Computed properties of Mg2CdI6 (C2/m)

The starting structure is a guess, made by putting other elements into another crystal's structure, and relaxing or resizing it with learned potentials.

HSE06+D3: hybrid DFT (VASP), gave the structure
r2SCAN+D3(BJ): meta-GGA DFT (our DFT code), relaxed for itself

Computing times, on virtual CPUs of a shared AMD EPYC server
Method | k-points | One run
HSE06+D3 (VASP) | 3×2×3 | not given
r2SCAN+D3(BJ) (our DFT code) | 6×3×6 | 1.9 min on 1 CPU
r2SCAN+D4 (our DFT code) | 6×3×6 | 60 s on 1 CPU
SCAN0 (VASP) | 3×2×3 | not given
One run is the wall time to compute the 9-atom cell from scratch, at fixed geometry with those k-points, plus any analysis of its bands, orbitals and charges, which differs between methods. Semilocal runs correct the energies, forces and stresses of HSE06+D3 (VASP) for a coarse k-mesh, and a single run's time leaves them out.

Spin-orbit coupling is left out of the properties listed below, though the crystal holds I. The formation energy's elemental references include the I2 molecule. HSE06+D3 (VASP): In tests on layered crystals, this functional mostly had a layer's own lattice within 1%, but put the layers 2 to 3% too far apart. The HSE06+D3 k-mesh is coarse, which can put its gap about 0.1 eV off.

The crystal is monoclinic (C2/m). Its primitive cell in JSON:
{"lattice_angstrom": [[0.0, 4.1936, 0.0], [-2.2981, 0.0, 8.3048], [9.3245, -2.0968, 0.0385]], "species": ["Mg", "Mg", "Cd", "I", "I", "I", "I", "I", "I"], "fractional": [[0.3323, 0.6655, 0.6645], [0.6677, 0.3345, 0.3355], [0.0, 0.0, 0.0], [0.1666, 0.0973, 0.3333], [0.8334, 0.9027, 0.6667], [0.1704, 0.5728, 0.3407], [0.8296, 0.4272, 0.6593], [0.4948, 0.7508, 0.9895], [0.5052, 0.2492, 0.0105]]}

Property | Method and value
Band gap (eV) | HSE06+D3 gives 3.47, r2SCAN+D3(BJ) gives 2.92
Formation energy (eV/atom) | r2SCAN+D3(BJ) gives −1.300
Volume per atom (Å³) | HSE06+D3 gives 36.12, r2SCAN+D3(BJ) gives 35.15

In HSE06+D3 the gap is indirect; the valence edge is mainly I p. SCAN0 typically makes a semiconductor's gap 0.7 eV too wide. The hybrid SCAN0 in the program VASP disagrees on the band gap, giving 4.46 eV. Local-orbital LDA in the program CP2K has no result, as its relaxation didn't settle in 14 steps.

At 0 K, HSE06+D3 finds no imaginary vibration at the zone centre.